Relaxed surfaces of CsIr2Ge2 (I4/mmm)

Miller indices refer to the conventional cell with roughly a = 4.1 Å, c = 14.7 Å. A slab's termination, or an adsorbate's site, needn't be the most stable one. Unless it was free, the lattice is the bulk crystal's, which may come from another functional.

A (001) slab (4 Cs, 8 Ge and 8 Ir atoms), relaxed in RPBE:
20
Lattice="5.9345 0 0 0 5.9345 0 0 0 31.5837" pbc="T T F"
Cs 0 0 8.531
Ge 2.967 0 10.649
Ge 0 2.967 10.649
Ir 1.481 1.481 11.972
Ir 4.454 1.481 11.972
Ir 1.481 4.454 11.972
Ir 4.454 4.454 11.972
Ge 0 0 13.31
Ge 2.967 2.967 13.273
Cs 2.967 0 15.792
Cs 0 2.967 15.792
Ge 0 0 18.31
Ge 2.967 2.967 18.274
Ir 1.487 1.487 19.612
Ir 4.448 1.487 19.612
Ir 1.487 4.448 19.612
Ir 4.448 4.448 19.612
Ge 2.967 0 20.935
Ge 0 2.967 20.935
Cs 2.967 2.967 23.053

A (001) slab with H added as an adsorbate (8 Cs, 16 Ge, 1 H and 16 Ir atoms), relaxed in RPBE with the first 22 atoms held:
41
Lattice="5.9345 5.9345 0 -5.9345 5.9345 0 0 0 31.5837" pbc="T T F"
Cs 0 0 7.281
Cs 0 5.935 7.281
Ge 0 2.967 9.399
Ge -2.967 5.935 9.399
Ge 2.967 5.935 9.399
Ge 0 8.902 9.399
Ir -1.481 1.481 10.722
Ir 1.481 1.481 10.722
Ir -4.454 4.454 10.722
Ir -1.481 4.454 10.722
Ir 1.481 4.454 10.722
Ir 4.454 4.454 10.722
Ir -1.481 7.415 10.722
Ir 1.481 7.415 10.722
Ge -2.967 2.967 12.023
Ge 2.967 2.967 12.023
Ge 0 0 12.06
Ge 0 5.935 12.06
Cs 0 2.967 14.542
Cs -2.967 5.935 14.542
Cs 2.967 5.935 14.542
Cs 0 8.902 14.542
Ge -2.965 2.967 17.016
Ge 2.959 2.968 17.016
Ge -0.003 5.934 17.034
Ge 5.931 5.937 17.033
Ir -4.418 4.482 18.346
Ir -1.5 4.465 18.346
Ir 1.494 4.465 18.346
Ir 4.412 4.482 18.346
Ir -4.44 7.405 18.345
Ir -1.523 7.389 18.346
Ir 1.516 7.389 18.347
Ir 4.434 7.405 18.346
Ge -0.003 8.903 19.513
Ge -0.003 2.967 19.616
Ge -2.97 5.935 19.745
Ge 2.964 5.934 19.746
H -0.004 8.905 21.135
Cs -2.945 2.967 21.78
Cs 2.938 2.967 21.786

A (001) slab with H added as an adsorbate (8 Cs, 16 Ge, 1 H and 16 Ir atoms), relaxed in RPBE with the first 22 atoms held:
41
Lattice="5.9345 5.9345 0 -5.9345 5.9345 0 0 0 31.5837" pbc="T T F"
Cs 0 0 7.281
Cs 0 5.935 7.281
Ge 0 2.967 9.399
Ge -2.967 5.935 9.399
Ge 2.967 5.935 9.399
Ge 0 8.902 9.399
Ir -1.481 1.481 10.722
Ir 1.481 1.481 10.722
Ir -4.454 4.454 10.722
Ir -1.481 4.454 10.722
Ir 1.481 4.454 10.722
Ir 4.454 4.454 10.722
Ir -1.481 7.415 10.722
Ir 1.481 7.415 10.722
Ge -2.967 2.967 12.023
Ge 2.967 2.967 12.023
Ge 0 0 12.06
Ge 0 5.935 12.06
Cs 0 2.967 14.542
Cs -2.967 5.935 14.542
Cs 2.967 5.935 14.542
Cs 0 8.902 14.542
Ge 2.955 2.995 17.007
Ge -0.014 5.935 17.024
Ge 5.924 5.935 17.001
Ge 2.955 8.874 17.007
Ir 1.474 1.505 18.317
Ir -1.484 4.416 18.316
Ir 1.47 4.447 18.329
Ir 1.47 7.423 18.329
Ir -1.484 7.453 18.316
Ir 1.474 10.364 18.317
Ir 4.453 4.47 18.426
Ir 4.453 7.399 18.426
H 4.954 5.935 19.3
Ge -2.966 5.935 19.571
Ge 0.015 2.988 19.698
Ge 0.015 8.882 19.698
Ge 2.79 5.935 19.783
Cs -2.962 3.005 21.794
Cs -2.962 8.864 21.794

A (001) slab with CO added as an adsorbate (1 C, 8 Cs, 16 Ge, 16 Ir and 1 O atoms), relaxed in RPBE with the first 22 atoms held:
42
Lattice="5.9345 5.9345 0 -5.9345 5.9345 0 0 0 31.5837" pbc="T T F"
Cs 0 0 7.281
Cs 0 5.935 7.281
Ge 0 2.967 9.399
Ge -2.967 5.935 9.399
Ge 2.967 5.935 9.399
Ge 0 8.902 9.399
Ir -1.481 1.481 10.722
Ir 1.481 1.481 10.722
Ir -4.454 4.454 10.722
Ir -1.481 4.454 10.722
Ir 1.481 4.454 10.722
Ir 4.454 4.454 10.722
Ir -1.481 7.415 10.722
Ir 1.481 7.415 10.722
Ge -2.967 2.967 12.023
Ge 2.967 2.967 12.023
Ge 0 0 12.06
Ge 0 5.935 12.06
Cs 0 2.967 14.542
Cs -2.967 5.935 14.542
Cs 2.967 5.935 14.542
Cs 0 8.902 14.542
Ge -0.027 5.935 16.928
Ge -2.935 2.95 17.046
Ge -2.935 8.919 17.046
Ge -5.926 5.935 17.095
Ir -1.443 4.406 18.326
Ir 1.467 4.445 18.259
Ir 1.467 7.424 18.259
Ir -1.443 7.463 18.326
Ir 1.501 1.528 18.366
Ir 1.501 10.341 18.366
Ir 4.484 4.512 18.628
Ir 4.484 7.357 18.628
Ge -2.919 5.935 19.562
Ge 0.09 3.066 19.777
Ge 0.09 8.803 19.777
Ge 2.458 5.935 19.886
C 4.929 5.935 20.003
O 5.287 5.935 21.165
Cs -2.841 2.962 21.882
Cs -2.841 8.907 21.882

A (001) slab with CO added as an adsorbate (1 C, 8 Cs, 16 Ge, 16 Ir and 1 O atoms), relaxed in RPBE with the first 22 atoms held:
42
Lattice="5.9345 5.9345 0 -5.9345 5.9345 0 0 0 31.5837" pbc="T T F"
Cs 0 0 7.281
Cs 0 5.935 7.281
Ge 0 2.967 9.399
Ge -2.967 5.935 9.399
Ge 2.967 5.935 9.399
Ge 0 8.902 9.399
Ir -1.481 1.481 10.722
Ir 1.481 1.481 10.722
Ir -4.454 4.454 10.722
Ir -1.481 4.454 10.722
Ir 1.481 4.454 10.722
Ir 4.454 4.454 10.722
Ir -1.481 7.415 10.722
Ir 1.481 7.415 10.722
Ge -2.967 2.967 12.023
Ge 2.967 2.967 12.023
Ge 0 0 12.06
Ge 0 5.935 12.06
Cs 0 2.967 14.542
Cs -2.967 5.935 14.542
Cs 2.967 5.935 14.542
Cs 0 8.902 14.542
Ge -0.015 5.951 16.916
Ge -2.953 8.888 16.932
Ge -2.901 2.903 17.121
Ge -0.019 0.021 17.17
Ir 1.48 4.456 18.174
Ir -4.424 4.425 18.337
Ir -1.454 4.447 18.345
Ir -1.479 7.415 18.275
Ir 1.488 7.39 18.345
Ir 1.489 1.569 18.392
Ir 4.367 4.447 18.392
Ir -1.433 1.435 18.826
Ge -2.951 5.956 19.61
Ge -0.021 8.887 19.609
Ge 0.149 3.288 19.841
Ge 2.648 5.787 19.84
C -0.768 0.769 20.411
O -0.438 0.44 21.501
Cs 2.877 8.99 21.843
Cs -2.872 8.808 21.914

A (001) slab with CO added as an adsorbate (1 C, 8 Cs, 16 Ge, 16 Ir and 1 O atoms), relaxed in RPBE with the first 22 atoms held:
42
Lattice="5.9345 5.9345 0 -5.9345 5.9345 0 0 0 31.5837" pbc="T T F"
Cs 0 0 7.281
Cs 0 5.935 7.281
Ge 0 2.967 9.399
Ge -2.967 5.935 9.399
Ge 2.967 5.935 9.399
Ge 0 8.902 9.399
Ir -1.481 1.481 10.722
Ir 1.481 1.481 10.722
Ir -4.454 4.454 10.722
Ir -1.481 4.454 10.722
Ir 1.481 4.454 10.722
Ir 4.454 4.454 10.722
Ir -1.481 7.415 10.722
Ir 1.481 7.415 10.722
Ge -2.967 2.967 12.023
Ge 2.967 2.967 12.023
Ge 0 0 12.06
Ge 0 5.935 12.06
Cs 0 2.967 14.542
Cs -2.967 5.935 14.542
Cs 2.967 5.935 14.542
Cs 0 8.902 14.542
Ge 0 6.022 16.884
Ge 0 11.795 16.99
Ge -2.934 2.964 17.094
Ge 2.934 2.964 17.094
Ir -1.357 4.466 18.327
Ir 1.357 4.466 18.327
Ir -1.429 1.45 18.425
Ir 1.429 1.45 18.425
Ir -1.497 7.387 18.409
Ir 1.497 7.387 18.409
Ir -1.475 10.325 18.364
Ir 1.475 10.325 18.364
C 0 1.854 19.732
Ge -2.996 5.842 19.725
Ge 2.996 5.842 19.725
Ge 0 8.905 19.785
Ge 0 5.705 20.162
O 0 2.108 20.937
Cs -2.786 2.907 21.841
Cs 2.786 2.907 21.841

A (001) slab with CO added as an adsorbate (1 C, 8 Cs, 16 Ge, 16 Ir and 1 O atoms), relaxed in RPBE with the first 22 atoms held:
42
Lattice="5.9345 5.9345 0 -5.9345 5.9345 0 0 0 31.5837" pbc="T T F"
Cs 0 0 7.281
Cs 0 5.935 7.281
Ge 0 2.967 9.399
Ge -2.967 5.935 9.399
Ge 2.967 5.935 9.399
Ge 0 8.902 9.399
Ir -1.481 1.481 10.722
Ir 1.481 1.481 10.722
Ir -4.454 4.454 10.722
Ir -1.481 4.454 10.722
Ir 1.481 4.454 10.722
Ir 4.454 4.454 10.722
Ir -1.481 7.415 10.722
Ir 1.481 7.415 10.722
Ge -2.967 2.967 12.023
Ge 2.967 2.967 12.023
Ge 0 0 12.06
Ge 0 5.935 12.06
Cs 0 2.967 14.542
Cs -2.967 5.935 14.542
Cs 2.967 5.935 14.542
Cs 0 8.902 14.542
Ge -2.955 2.955 17.016
Ge 2.965 2.97 17.012
Ge 0.007 5.928 17.045
Ge -0.009 0.009 17.062
Ir -4.445 4.445 18.327
Ir -1.479 4.442 18.34
Ir 1.489 4.446 18.345
Ir -1.484 7.419 18.324
Ir 1.493 7.414 18.34
Ir -1.486 1.486 18.379
Ir 1.486 1.49 18.35
Ir 4.444 4.448 18.35
Ge -2.962 5.929 19.633
Ge 0.005 8.897 19.633
Ge 0.013 2.981 19.672
Ge 2.954 5.922 19.672
Cs -2.965 2.965 21.798
Cs -2.881 8.816 21.84
C 0.722 5.212 22.586
O -0.083 6.018 22.769

A (001) slab (8 Cs, 16 Ge and 16 Ir atoms), relaxed in RPBE with the first 22 atoms held:
40
Lattice="5.9345 5.9345 0 -5.9345 5.9345 0 0 0 31.5837" pbc="T T F"
Cs 0 0 7.281
Cs 0 5.935 7.281
Ge 0 2.967 9.399
Ge -2.967 5.935 9.399
Ge 2.967 5.935 9.399
Ge 0 8.902 9.399
Ir -1.481 1.481 10.722
Ir 1.481 1.481 10.722
Ir -4.454 4.454 10.722
Ir -1.481 4.454 10.722
Ir 1.481 4.454 10.722
Ir 4.454 4.454 10.722
Ir -1.481 7.415 10.722
Ir 1.481 7.415 10.722
Ge -2.967 2.967 12.023
Ge 2.967 2.967 12.023
Ge 0 0 12.06
Ge 0 5.935 12.06
Cs 0 2.967 14.542
Cs -2.967 5.935 14.542
Cs 2.967 5.935 14.542
Cs 0 8.902 14.542
Ge -2.966 2.967 17.01
Ge -2.966 8.902 17.01
Ge 0.001 0 17.053
Ge 0.002 5.935 17.052
Ir -1.487 1.487 18.347
Ir 1.489 1.488 18.347
Ir -4.446 4.447 18.347
Ir -1.486 4.448 18.347
Ir 1.489 4.447 18.347
Ir 4.448 4.447 18.347
Ir -1.486 7.421 18.347
Ir 1.489 7.422 18.347
Ge 0 2.967 19.663
Ge -2.967 5.935 19.664
Ge 2.968 5.935 19.666
Ge 0 8.902 19.663
Cs -2.967 2.967 21.776
Cs 2.967 2.967 21.776
